Relaxed point defects in BiScO4 (I41md)

Each is one defect in a periodic cell, named by the atoms that it adds and removes. Nearby atoms may have rearranged, and its site needn't be the most stable one. Unless it was free, the lattice is the bulk crystal's, which may come from another functional.

O in place of one Bi atom (Bi7O33Sc8, charge -1), loosely relaxed in r2SCAN:
48
Lattice="0 6.8715 -6.5859 6.8715 0 -6.5859 -6.8715 0 -6.5859" pbc="T T T"
O 0.007 4.818 -16.509
Sc 0 6.86 -16.311
Sc 0.002 3.342 -14.886
O -1.331 6.847 -14.766
Bi -3.487 6.867 -14.836
O 1.332 6.852 -14.764
O 0.004 4.754 -13.197
O -3.417 5.523 -13.219
O 3.414 5.523 -13.219
O 0.005 2.191 -13.129
Bi 0.001 6.857 -13.077
O -0.001 0.104 -12.476
O -1.09 0.043 -11.682
O 1.089 0.028 -11.684
O -4.737 3.358 -11.556
O 4.732 3.36 -11.551
O -2.127 3.504 -11.554
O 2.13 3.49 -11.553
Bi 0.001 3.43 -11.484
O -1.359 6.852 -11.512
O 1.359 6.85 -11.514
O -3.204 1.305 -9.982
O 3.235 1.31 -9.971
O -3.674 5.566 -9.986
O 3.639 5.561 -9.978
O -0.001 2.038 -9.917
Bi -3.441 3.434 -9.884
Bi 3.435 3.435 -9.884
O 0.003 4.764 -9.929
O -1.403 6.87 -8.397
O -4.786 3.366 -8.299
O 4.782 3.372 -8.303
O -2.092 3.507 -8.306
Sc 0 3.526 -8.263
O 2.095 3.503 -8.302
Bi 3.483 0 -8.25
Sc -3.432 3.437 -6.686
Sc 3.438 3.438 -6.683
O -3.396 1.349 -6.639
O 3.4 1.35 -6.64
O -0.004 2.067 -6.613
O -0.014 4.661 -6.555
Sc -3.344 0.008 -5.076
Sc 3.344 0.002 -5.077
Bi -0.002 3.445 -4.933
O 0.001 2.107 -3.374
Sc 0.003 -0.001 -3.211
O 1.4 0.028 -1.807

O in place of one Bi atom (Bi7O33Sc8, charge -3), loosely relaxed in r2SCAN:
48
Lattice="0 6.8715 -6.5859 6.8715 0 -6.5859 -6.8715 0 -6.5859" pbc="T T T"
O 1.475 6.845 -17.908
O 0.12 4.801 -16.3
Sc 0.005 3.275 -14.861
Bi 3.366 6.855 -14.75
O -3.479 5.505 -13.263
O 0.036 4.844 -13.243
O 3.345 5.467 -13.225
O -0.047 2.204 -13.14
O -2.162 3.548 -11.557
Bi -0.013 3.47 -11.581
Sc -3.522 6.82 -11.606
Sc 3.552 6.786 -11.58
O 2.128 3.385 -11.513
O -4.77 3.518 -11.542
O 4.681 3.461 -11.523
O -1.348 6.852 -11.546
O 5.422 6.391 -11.348
Sc -0.014 0.011 -10.119
O -3.261 1.342 -9.982
O -0.119 2.113 -9.993
O 0.058 4.782 -9.972
Bi -3.435 3.431 -9.86
O 3.269 5.519 -9.85
O 3.635 1.294 -9.822
Bi 3.414 3.424 -9.822
O -3.341 5.542 -9.827
Sc -0.042 3.343 -8.42
O 1.273 0.152 -8.251
O -4.774 3.336 -8.276
O 2.049 3.311 -8.253
O -2.095 3.427 -8.251
O 4.774 3.461 -8.254
Bi -3.479 0.048 -8.212
O -1.35 0.091 -8.25
O -1.24 6.505 -8.194
O -0.461 6.315 -7.005
O 0.007 5.008 -6.916
Sc -3.475 3.383 -6.656
Sc 3.434 3.439 -6.66
Bi -0.047 0.086 -6.551
O 3.55 1.337 -6.593
O -3.377 1.353 -6.584
O -0.03 2.271 -6.585
O 1.381 0.062 -5.025
Bi -0.066 3.674 -4.872
Sc 0.121 0.049 -3.395
O -0.087 2.138 -3.413
O 1.421 0.267 -1.919

O in place of one Bi atom (Bi7O33Sc8, charge -5), loosely relaxed in r2SCAN:
48
Lattice="0 6.8715 -6.5859 6.8715 0 -6.5859 -6.8715 0 -6.5859" pbc="T T T"
O 1.452 6.592 -17.929
O -1.427 6.373 -17.848
O 0.098 4.858 -16.1
Sc 0.016 3.266 -14.879
Bi 3.37 6.851 -14.765
O -3.419 5.464 -13.271
O -0.005 4.885 -13.237
O 3.46 5.432 -13.24
O -0.042 2.237 -13.114
Bi 0.003 3.527 -11.572
Sc -3.54 6.739 -11.589
Sc 3.598 6.732 -11.585
O 2.12 3.444 -11.538
O 4.664 3.394 -11.481
O -4.673 3.467 -11.523
O -2.12 3.51 -11.533
O -1.353 6.854 -11.52
Sc 0.015 0.012 -10.068
O -3.303 1.29 -9.982
O -0.017 2.13 -9.99
O 0.052 4.826 -9.952
O 3.46 1.277 -9.889
Bi -3.446 3.378 -9.855
Bi 3.399 3.394 -9.833
O -3.301 5.485 -9.818
O 3.264 5.489 -9.837
Sc -0.029 3.381 -8.388
O -1.372 0.122 -8.254
O -2.098 3.319 -8.278
O 4.765 3.358 -8.265
Bi -3.477 0.024 -8.209
O 1.293 0.154 -8.222
O -4.75 3.306 -8.229
O 2.064 3.328 -8.223
O -0.285 5.09 -7.175
O -0.656 6.439 -7.126
O 3.552 1.308 -6.553
O -0.024 2.239 -6.628
Sc -3.402 3.346 -6.633
Sc 3.477 3.386 -6.634
Bi -0.063 0.14 -6.549
O -3.403 1.303 -6.545
O 1.406 0.017 -5.051
Bi -0.026 3.919 -4.865
Sc 0.181 0.138 -3.422
O -0.016 2.188 -3.436
O 1.43 0.25 -1.882
O -1.282 0.008 -1.752

O in place of one Bi atom (Bi7O33Sc8, charge -2, atomic moments summing to 0.9 μB), loosely relaxed in r2SCAN:
48
Lattice="0 6.8715 -6.5859 6.8715 0 -6.5859 -6.8715 0 -6.5859" pbc="T T T"
O 1.115 6.848 -18.213
O 0.002 4.81 -16.481
Sc 0 6.869 -16.338
Sc 0.001 3.355 -14.867
O -1.344 6.869 -14.785
O 0.009 2.272 -13.154
O -0.003 4.814 -13.197
O -3.407 5.522 -13.227
O 3.403 5.52 -13.227
Bi -0.002 6.871 -13.076
O 0 0.01 -12.44
Sc 3.369 6.868 -11.663
O -1.115 0 -11.627
O -4.736 3.368 -11.557
O 4.731 3.368 -11.551
O -2.136 3.505 -11.556
O 2.139 3.502 -11.551
Bi 0 3.417 -11.505
O 1.374 6.865 -11.513
O -3.224 1.312 -9.984
O 3.246 1.317 -9.975
O 0.003 4.763 -9.953
O -3.653 5.563 -9.985
O 3.625 5.558 -9.975
O 0 2.056 -9.901
Bi -3.437 3.437 -9.888
Bi 3.436 3.437 -9.886
O -1.405 6.862 -8.406
Bi -3.483 0.003 -8.255
Bi 3.481 0 -8.256
O -4.778 3.369 -8.303
O 4.774 3.369 -8.301
O -2.094 3.5 -8.306
Sc 0 3.513 -8.279
O 2.097 3.5 -8.301
O 1.343 0.004 -8.198
Sc -3.434 3.437 -6.686
Sc 3.437 3.437 -6.683
O -3.403 1.353 -6.639
O 3.41 1.351 -6.639
O 0.003 2.056 -6.61
O -0.011 4.598 -6.569
Sc -3.37 0.005 -5.077
O -1.374 0.003 -4.925
Bi -0.002 3.457 -4.919
O 0.001 2.107 -3.37
Sc 0.001 0 -3.225
O 1.403 0.012 -1.817

Sc in place of one O atom (Bi8O31Sc9, charge +1), loosely relaxed in r2SCAN:
48
Lattice="0 6.8715 -6.5859 6.8715 0 -6.5859 -6.8715 0 -6.5859" pbc="T T T"
O 1.423 6.85 -18.229
O 0.152 4.63 -16.577
Sc 0.444 6.56 -16.497
Sc -0.009 3.475 -14.856
Bi -3.517 6.707 -14.695
O 1.411 6.714 -14.725
O 2.114 3.646 -14.596
O -0.009 2.124 -13.153
Sc -3.194 3.419 -13.119
O -0.196 4.778 -13.124
O -3.092 5.529 -13.069
O 3.685 5.529 -13.13
Bi -0.13 0.001 -13.021
O 2.202 3.497 -11.577
O -4.666 3.575 -11.61
Sc 3.326 6.799 -11.563
Bi 0.139 3.487 -11.534
O 4.687 3.306 -11.363
O -1.299 0.201 -11.263
O -2.042 3.178 -11.266
O 0.055 4.91 -10.048
O -3.467 5.626 -9.868
O -3.631 1.344 -9.788
O 3.193 1.314 -9.785
Sc -1.592 1.686 -9.763
O 0.315 2.23 -9.796
Bi 3.373 3.4 -9.758
Bi -3.768 3.592 -9.783
O 3.334 5.526 -9.848
O -1.385 0.046 -8.603
O -1.99 3.288 -8.415
O 4.809 3.393 -8.273
Sc 0.169 4.003 -8.324
Bi 3.47 0.025 -8.117
O 2.125 3.544 -8.054
O 1.251 6.476 -8.082
O -3.325 1.345 -6.685
Sc -3.208 3.463 -6.606
Bi -0.154 0.049 -6.501
O 3.523 1.355 -6.525
O -0.285 4.769 -6.487
Sc -3.337 0.135 -4.958
O 1.356 0.072 -4.961
Bi 0.003 3.133 -4.914
O -1.366 0.306 -4.65
Sc 0.11 0.118 -3.309
O 0.384 2.081 -3.047
O -1.3 0.023 -1.648

Sc in place of one O atom (Bi8O31Sc9, charge +3), loosely relaxed in r2SCAN:
48
Lattice="0 6.8715 -6.5859 6.8715 0 -6.5859 -6.8715 0 -6.5859" pbc="T T T"
O 0.105 4.636 -16.535
Sc 0.555 6.482 -16.545
Sc -0.112 3.391 -14.913
Bi -3.521 6.64 -14.719
O -0.071 4.945 -13.425
O -0.065 2.131 -13.318
O 3.535 5.472 -13.209
Bi -0.078 0.131 -13.057
O -3.247 5.432 -13.084
O 1.453 0.115 -11.67
O -4.892 3.394 -11.694
Bi 0.062 3.713 -11.726
O 2.185 3.39 -11.587
Sc 3.366 6.767 -11.614
O 4.699 3.261 -11.487
O -2.231 3.213 -11.254
O -1.148 0.351 -11.193
Bi -3.841 3.604 -9.884
O 0.148 4.826 -9.94
O 3.447 5.508 -9.91
O -3.851 5.68 -9.902
O -3.56 1.263 -9.797
O 3.476 1.291 -9.845
Sc -1.644 1.75 -9.766
Bi 3.343 3.391 -9.838
O -1.225 0.181 -8.466
O -2.014 3.368 -8.506
O 4.715 3.424 -8.297
O -1.263 6.66 -8.283
Bi 3.523 0.013 -8.158
O 1.398 0.233 -8.201
O 2.011 3.404 -8.214
O -4.84 3.444 -8.124
Sc 0.097 4.129 -8.106
O 1.236 6.439 -8.123
O -0.141 2.293 -6.774
Bi -0.031 0.169 -6.654
O -3.325 1.291 -6.74
Sc -3.286 3.375 -6.711
Sc 3.483 3.346 -6.629
O 3.68 1.291 -6.543
O -0.327 4.914 -6.291
O 1.364 0.033 -5.094
Sc -3.333 0.12 -5.034
O -1.272 0.078 -4.981
Bi -0.109 3.285 -4.928
Sc 0.097 0.013 -3.401
O 0.113 2.034 -3.29

Sc in place of one O atom (Bi8O31Sc9, charge +5), loosely relaxed in r2SCAN:
48
Lattice="0 6.8715 -6.5859 6.8715 0 -6.5859 -6.8715 0 -6.5859" pbc="T T T"
O -1.274 6.684 -18.16
O 1.324 6.614 -18.038
O -0.187 4.983 -16.055
Sc -0.132 3.195 -14.86
Bi -3.47 6.729 -14.831
Sc 2.858 3.627 -13.266
O 0.355 4.491 -13.218
O -3.368 5.473 -13.233
O 3.138 5.586 -13.246
Bi 0.365 6.513 -13.195
O 0.09 2.032 -13.122
Bi -6.796 6.813 -13.123
O 4.808 3.411 -11.656
O -2.18 3.401 -11.571
Sc 3.532 6.866 -11.606
Bi -0.086 3.333 -11.474
Sc -3.5 6.633 -11.539
O 2.056 3.343 -11.417
O -4.749 3.534 -11.447
O -0.129 4.967 -10.2
O 3.611 1.234 -9.985
Sc -0.112 0.191 -9.85
Bi 3.464 3.361 -9.858
O 3.568 5.488 -9.928
O -3.236 1.228 -9.842
O -0.16 2.231 -9.768
Bi -3.342 3.36 -9.795
O -3.266 5.49 -9.808
Sc 0.043 3.925 -8.514
O -4.881 3.33 -8.446
O 1.398 0.242 -8.306
O 2.017 3.461 -8.333
O 1.289 6.745 -8.299
Bi 3.545 0.048 -8.221
O 4.72 3.293 -8.228
O -1.207 6.744 -8.227
O -1.215 0.338 -7.969
O -2.088 3.347 -8.02
Sc 3.294 3.374 -6.676
O -3.563 1.333 -6.591
O 3.552 1.335 -6.614
O 0.092 4.598 -6.557
Sc -1.717 1.909 -6.519
O -1.223 0.276 -5.296
O 1.429 0.181 -4.957
Bi 0.087 3.97 -4.596
Sc -0.061 0.18 -3.478
O -0.1 2.227 -3.478

Sc in place of one O atom (Bi8O31Sc9, charge +2, atomic moments summing to 0.9 μB), loosely relaxed in r2SCAN:
48
Lattice="0 6.8715 -6.5859 6.8715 0 -6.5859 -6.8715 0 -6.5859" pbc="T T T"
O 1.42 6.863 -18.262
O 0.138 4.637 -16.583
Sc 0.487 6.559 -16.518
Sc -0.013 3.449 -14.878
Bi -3.555 6.703 -14.676
O 1.379 6.75 -14.686
O 2.104 3.649 -14.607
O -0.019 2.114 -13.157
Sc -3.181 3.424 -13.115
O -0.219 4.727 -13.136
O -3.1 5.534 -13.054
O 3.692 5.538 -13.13
Bi -0.13 6.82 -13.103
Bi -0.157 0.007 -13.025
O 2.199 3.51 -11.571
O -4.667 3.561 -11.604
Sc 3.359 6.807 -11.552
Bi 0.141 3.453 -11.52
O 4.687 3.273 -11.367
O -1.283 0.205 -11.212
O -2.036 3.161 -11.246
O 0.04 4.916 -10.075
O -3.549 5.659 -9.861
O -3.616 1.326 -9.768
O 3.209 1.309 -9.783
O 0.326 2.223 -9.776
Bi 3.381 3.406 -9.756
Bi -3.759 3.599 -9.782
O 3.383 5.541 -9.834
Sc -1.582 1.687 -9.71
O -1.333 0.063 -8.472
O -1.991 3.31 -8.411
O 4.81 3.377 -8.272
Sc 0.182 4.032 -8.33
Bi 3.476 0.037 -8.105
O 2.133 3.56 -8.058
O 1.222 6.461 -8.098
O -3.366 1.354 -6.692
Sc -3.224 3.466 -6.608
O 3.553 1.354 -6.513
O -0.297 4.785 -6.481
O 1.357 0.063 -5.001
Sc -3.369 0.158 -4.972
Bi 0.003 3.154 -4.936
O -1.338 0.33 -4.769
Sc 0.119 0.116 -3.315
O 0.376 2.074 -3.093
O -1.302 0.03 -1.676

Sc in place of one O atom (Bi8O31Sc9, charge +4, atomic moments summing to 0.9 μB), loosely relaxed in r2SCAN:
48
Lattice="0 6.8715 -6.5859 6.8715 0 -6.5859 -6.8715 0 -6.5859" pbc="T T T"
O 0.094 4.636 -16.525
Sc 0.578 6.475 -16.544
Sc -0.117 3.371 -14.927
Bi -3.52 6.635 -14.719
O -0.077 4.951 -13.45
O -0.103 2.198 -13.229
O 3.534 5.463 -13.221
O -3.25 5.425 -13.091
Bi -0.071 0.149 -13.04
Bi 0.047 3.783 -11.755
O 1.464 0.119 -11.676
O -4.864 3.368 -11.66
O 1.361 6.871 -11.681
O 2.122 3.333 -11.579
Sc 3.369 6.757 -11.616
O 4.669 3.285 -11.495
O -2.132 3.218 -11.288
O -1.134 0.334 -11.185
O 0.109 4.794 -9.961
Bi -3.803 3.606 -9.877
O 3.416 5.507 -9.904
O -3.845 5.679 -9.898
O -3.543 1.27 -9.821
O 3.486 1.281 -9.847
Sc -1.628 1.721 -9.76
Bi 3.334 3.381 -9.833
O -1.225 0.168 -8.452
O -2.025 3.364 -8.516
O 4.713 3.414 -8.301
O -1.244 6.694 -8.258
Bi 3.525 0.018 -8.151
O 1.397 0.252 -8.2
O 2.005 3.408 -8.215
O -4.849 3.422 -8.147
Sc 0.096 4.117 -8.09
O 1.232 6.472 -8.128
O -3.321 1.285 -6.754
O -0.144 2.316 -6.762
Bi -0.025 0.192 -6.655
Sc -3.316 3.368 -6.716
Sc 3.487 3.341 -6.631
O 3.681 1.288 -6.534
O -0.303 4.925 -6.29
Sc -3.322 0.114 -5.041
O -1.264 0.057 -4.993
Bi -0.119 3.307 -4.92
Sc 0.104 0.022 -3.402
O 0.082 2.029 -3.308

Sc in place of one Bi atom (Bi7O32Sc9, charge -2), loosely relaxed in r2SCAN:
48
Lattice="0 6.8715 -6.5859 6.8715 0 -6.5859 -6.8715 0 -6.5859" pbc="T T T"
O 1.34 6.868 -18.156
Sc -0.002 6.871 -16.638
O 0.001 4.776 -16.477
Sc -0.001 3.374 -14.881
Bi -3.477 6.869 -14.783
O -1.328 6.867 -14.833
O 0.001 2.137 -13.168
O 0.002 4.742 -13.187
O -3.415 5.506 -13.208
O 3.42 5.507 -13.209
Sc 0.001 0 -13.112
O -1.34 0.004 -11.57
Sc -3.508 6.87 -11.61
O 1.367 6.869 -11.56
O -4.733 3.437 -11.533
O -2.139 3.433 -11.533
Bi 0 3.391 -11.512
O 2.139 3.427 -11.533
O 4.732 3.445 -11.534
O 0.002 4.774 -9.953
O -3.415 1.318 -9.895
O 3.425 1.319 -9.898
O 0.001 2.095 -9.891
O -3.456 5.554 -9.895
O 3.446 5.554 -9.899
Sc -0.001 6.871 -9.915
Bi -3.437 3.436 -9.847
Bi 3.435 3.436 -9.846
O -4.787 3.408 -8.27
O 4.787 3.407 -8.27
O -2.085 3.463 -8.272
Sc 0.001 3.497 -8.295
O 2.085 3.466 -8.269
O -1.319 6.866 -8.266
O 1.328 0.003 -8.246
Bi 3.476 0.002 -8.197
Sc -3.435 3.435 -6.663
Sc 3.437 3.435 -6.663
O -3.42 1.364 -6.622
O 3.415 1.364 -6.622
O -0.003 2.13 -6.602
O -0.002 4.735 -6.581
Bi -0.001 0 -6.545
O -1.366 0.002 -4.973
Sc 3.507 0 -5.024
Bi -0.001 3.48 -4.925
O -0.001 2.096 -3.367
O 1.318 0.005 -1.68

Sc in place of one Bi atom (Bi7O32Sc9, charge -1, atomic moments summing to 0.8 μB), loosely relaxed in r2SCAN:
48
Lattice="0 6.8715 -6.5859 6.8715 0 -6.5859 -6.8715 0 -6.5859" pbc="T T T"
O 1.334 6.843 -18.154
O -0.028 4.784 -16.49
Sc 0 3.374 -14.876
Bi -3.477 6.869 -14.788
O 1.329 6.854 -14.828
Sc 0 0.001 -13.154
O 0.026 2.125 -13.154
O -0.022 4.744 -13.193
O -3.401 5.51 -13.206
O 3.45 5.511 -13.206
O -1.334 0.029 -11.569
O 1.361 6.846 -11.562
Sc -3.47 6.869 -11.608
O -2.137 3.409 -11.534
Bi -0.001 3.416 -11.513
O 4.735 3.413 -11.534
O -4.735 3.46 -11.533
O 2.136 3.456 -11.532
Sc -0.001 -0.001 -10.011
O -3.436 1.316 -9.897
O 3.391 1.316 -9.902
O 0.028 2.087 -9.904
O -0.027 4.776 -9.945
O -3.436 5.556 -9.898
O 3.48 5.555 -9.902
Bi -3.436 3.436 -9.848
Bi 3.436 3.436 -9.848
O -4.789 3.44 -8.27
O -2.082 3.431 -8.27
O 4.788 3.383 -8.272
Sc 0.001 3.498 -8.29
O 2.084 3.488 -8.271
O 1.32 6.854 -8.269
O -1.33 0.017 -8.242
Bi 3.476 0.003 -8.202
Sc -3.436 3.435 -6.66
Sc 3.436 3.435 -6.662
O -3.451 1.359 -6.62
O 3.4 1.36 -6.62
O 0.022 2.129 -6.607
O -0.024 4.747 -6.567
Bi 0 0.001 -6.548
O -1.362 0.025 -4.976
Sc 3.471 0.002 -5.022
Bi 0 3.455 -4.926
O 0.026 2.095 -3.359
Sc -0.001 0 -3.329
O -1.321 0.016 -1.683

Bi in place of one O atom (Bi9O31Sc8, charge +3), loosely relaxed in r2SCAN:
48
Lattice="0 6.8715 -6.5859 6.8715 0 -6.5859 -6.8715 0 -6.5859" pbc="T T T"
O 1.244 6.839 -17.904
O -0.196 4.539 -16.416
Sc -0.649 6.383 -16.438
Sc 0.09 3.198 -14.858
Bi 3.419 6.807 -14.777
O -0.105 5.038 -13.813
O -3.495 5.439 -13.331
O 3.385 5.46 -13.203
Bi -0.031 0.182 -13.068
O 0.222 2.263 -12.945
Bi -0.252 4.209 -11.821
O -1.328 6.551 -11.695
O -1.456 0.178 -11.559
O -2.201 3.336 -11.56
O 4.864 3.307 -11.615
Sc -3.441 6.588 -11.631
O 1.244 6.615 -11.615
Sc 3.329 6.84 -11.615
O -4.728 3.634 -11.47
O 2.236 3.509 -11.298
Bi 1.215 1.873 -10.163
O 3.294 1.314 -9.957
O -3.637 1.281 -9.917
Sc -0.079 6.856 -9.933
Bi -3.37 3.384 -9.809
Bi 3.797 3.553 -9.818
O -0.135 4.802 -9.772
O -3.281 5.516 -9.835
O 3.963 5.667 -9.805
O 1.237 0.17 -8.51
O 2.069 3.354 -8.477
O -4.738 3.348 -8.262
O -1.422 0.474 -8.227
O -2.036 3.318 -8.193
O 1.234 6.764 -8.23
Bi -3.545 0.108 -8.149
O 4.827 3.148 -8.1
Sc -0.067 3.872 -8.083
Bi 0.026 0.182 -6.7
O 0.277 2.261 -6.67
Sc 3.266 3.33 -6.679
O 3.17 1.276 -6.614
Sc -3.489 3.371 -6.6
O -3.615 1.278 -6.439
O -0.028 4.926 -6.394
Bi 0.086 3.381 -4.906
O 0.038 1.984 -3.389
O -1.357 0.13 -1.6

Bi in place of one O atom (Bi9O31Sc8, charge +5), loosely relaxed in r2SCAN:
48
Lattice="0 6.8715 -6.5859 6.8715 0 -6.5859 -6.8715 0 -6.5859" pbc="T T T"
O -0.036 4.556 -16.37
Sc -0.723 6.338 -16.437
Sc 0.058 3.11 -14.884
Bi 3.44 6.793 -14.774
O 0.207 4.925 -13.636
O -3.577 5.458 -13.345
Sc 3.326 3.397 -13.174
O 3.355 5.478 -13.193
Bi -0.018 0.171 -13.046
O 0.152 2.333 -12.901
Bi -0.384 4.188 -11.841
O -1.274 6.343 -11.742
O -1.431 0.224 -11.567
O -2.233 3.365 -11.595
O 4.822 3.522 -11.594
Sc -3.428 6.599 -11.646
O 1.283 6.777 -11.574
O -4.733 3.483 -11.475
O 1.28 0.001 -11.38
O 2.151 3.45 -11.318
Bi 1.215 1.819 -10.137
O -3.521 1.285 -9.894
O 3.34 1.32 -9.945
O -0.054 4.697 -9.912
O -3.304 5.519 -9.854
Sc -0.033 6.856 -9.941
Bi -3.43 3.396 -9.791
Bi 3.719 3.59 -9.819
O 3.945 5.693 -9.795
O 1.246 0.132 -8.484
O 2.016 3.352 -8.505
O -4.774 3.236 -8.259
O -1.37 0.359 -8.16
O -2.071 3.355 -8.217
Bi -3.516 0.154 -8.116
O 4.808 3.256 -8.122
Sc -0.128 3.842 -8.089
Bi 0.103 0.189 -6.676
O 3.193 1.294 -6.669
O 0.18 2.28 -6.659
Sc 3.205 3.343 -6.724
O -3.5 1.308 -6.41
O 0.069 4.914 -6.422
Sc 3.353 0.027 -5.045
Bi 0.057 3.407 -4.895
O -0.184 1.963 -3.447
O -1.304 0 -1.588
O 1.225 0.128 -1.623

Bi in place of one O atom (Bi9O31Sc8, charge +4, atomic moments summing to 0.9 μB), loosely relaxed in r2SCAN:
48
Lattice="0 6.8715 -6.5859 6.8715 0 -6.5859 -6.8715 0 -6.5859" pbc="T T T"
O 1.242 6.835 -17.923
O -0.185 4.547 -16.387
Sc -0.665 6.385 -16.444
Sc 0.09 3.153 -14.869
Bi 3.421 6.805 -14.773
O -0.023 4.995 -13.756
O -3.512 5.439 -13.346
O 3.396 5.46 -13.205
Bi -0.034 0.19 -13.055
O 0.206 2.289 -12.934
Bi -0.292 4.22 -11.819
O -1.317 6.501 -11.71
O -1.458 0.203 -11.567
O -2.209 3.357 -11.573
O 4.858 3.355 -11.604
Sc -3.443 6.578 -11.637
O 1.246 6.607 -11.611
Sc 3.328 6.842 -11.62
O -4.718 3.624 -11.472
O 2.222 3.488 -11.308
Bi 1.218 1.862 -10.16
O -3.616 1.28 -9.912
O 3.297 1.312 -9.949
Sc -0.078 6.864 -9.933
Bi -3.381 3.388 -9.801
Bi 3.784 3.568 -9.817
O -0.113 4.772 -9.814
O -3.277 5.52 -9.834
O 3.954 5.678 -9.805
O 1.228 0.156 -8.497
O 2.057 3.358 -8.496
O -4.743 3.33 -8.262
O -1.407 0.435 -8.203
O -2.036 3.307 -8.206
O 1.218 6.844 -8.214
Bi -3.542 0.118 -8.14
O 4.824 3.15 -8.113
Sc -0.082 3.857 -8.08
Bi 0.047 0.197 -6.688
O 0.261 2.277 -6.656
Sc 3.253 3.33 -6.697
O 3.151 1.278 -6.625
Sc -3.495 3.374 -6.599
O -3.598 1.281 -6.431
O -0.002 4.931 -6.407
Bi 0.085 3.411 -4.899
O 0.03 1.978 -3.423
O -1.339 0.11 -1.591

Bi in place of one Sc atom (Bi9O32Sc7, charge +2), loosely relaxed in r2SCAN:
48
Lattice="0 6.8715 -6.5859 6.8715 0 -6.5859 -6.8715 0 -6.5859" pbc="T T T"
O -1.359 6.852 -18.147
O 0.02 4.795 -16.482
Bi -0.005 6.869 -16.531
Sc -0.002 3.371 -14.866
O -1.306 6.848 -14.834
Bi -3.485 6.871 -14.791
O 0.022 4.757 -13.21
O -3.452 5.528 -13.222
O 3.408 5.527 -13.224
Bi -6.869 6.87 -13.17
O -0.019 2.119 -13.148
O 1.356 0.012 -11.555
O -1.346 6.85 -11.56
Sc -3.381 6.869 -11.611
Sc 3.376 6.871 -11.61
O -4.751 3.423 -11.531
O -2.124 3.446 -11.534
O 2.119 3.408 -11.53
Bi -0.003 3.48 -11.509
O 4.747 3.462 -11.532
Sc -0.007 6.869 -9.965
O -3.395 1.295 -9.889
O 3.432 1.296 -9.89
O -0.029 2.072 -9.898
O 0.005 4.774 -9.916
O -3.47 5.575 -9.889
O 3.442 5.574 -9.89
Bi -3.437 3.435 -9.835
Bi 3.433 3.435 -9.835
O 1.3 0.024 -8.253
O -4.798 3.403 -8.274
O 2.072 3.436 -8.274
O 4.795 3.432 -8.273
O -2.077 3.464 -8.271
Sc -0.002 3.496 -8.279
Bi 3.476 0 -8.206
O -1.282 6.853 -8.244
Sc -3.439 3.434 -6.676
Sc 3.432 3.434 -6.676
O -3.42 1.341 -6.636
O 3.443 1.34 -6.634
O -0.02 2.113 -6.623
O 0.019 4.749 -6.562
Bi 0.001 0 -6.527
O 1.341 0.016 -4.968
Bi 0 3.391 -4.922
O -0.014 2.092 -3.331
O 1.276 0.016 -1.663

Bi in place of one Sc atom (Bi9O32Sc7, charge +1, atomic moments summing to 0.9 μB), loosely relaxed in r2SCAN:
48
Lattice="0 6.8715 -6.5859 6.8715 0 -6.5859 -6.8715 0 -6.5859" pbc="T T T"
O -1.362 6.854 -18.153
O 0.013 4.78 -16.49
Bi -0.005 6.87 -16.536
Sc -0.003 3.37 -14.87
Bi -3.475 6.87 -14.791
O -1.316 6.863 -14.829
O -0.002 2.118 -13.158
O 0.003 4.758 -13.213
O -3.453 5.526 -13.209
O 3.417 5.525 -13.212
Bi 0 6.87 -13.11
O 1.357 0.014 -11.563
Sc -3.387 6.87 -11.605
Sc 3.383 6.87 -11.605
O -4.753 3.432 -11.534
O -2.123 3.437 -11.536
O 2.119 3.44 -11.53
O 4.747 3.428 -11.532
Bi -0.003 3.483 -11.515
O -1.35 6.854 -11.544
Sc -0.005 6.869 -9.961
O -3.4 1.304 -9.894
O 3.404 1.304 -9.892
O -0.02 2.089 -9.905
O 0.004 4.782 -9.906
O -3.47 5.566 -9.894
O 3.469 5.566 -9.891
Bi -3.438 3.435 -9.844
Bi 3.434 3.435 -9.84
O -4.795 3.404 -8.269
O 2.074 3.441 -8.267
O 4.793 3.427 -8.265
O -2.081 3.464 -8.268
Sc -0.002 3.498 -8.284
O -1.299 6.868 -8.266
O 1.312 0.007 -8.246
Bi 3.471 0 -8.205
Sc -3.439 3.434 -6.671
Sc 3.432 3.434 -6.669
O -3.426 1.343 -6.624
O 3.445 1.342 -6.621
O -0.003 2.111 -6.626
O 0.001 4.751 -6.571
Bi 0 6.87 -6.597
O 1.346 0.011 -4.954
Bi -0.002 3.385 -4.928
O -0.011 2.085 -3.321
O 1.294 -0.001 -1.683
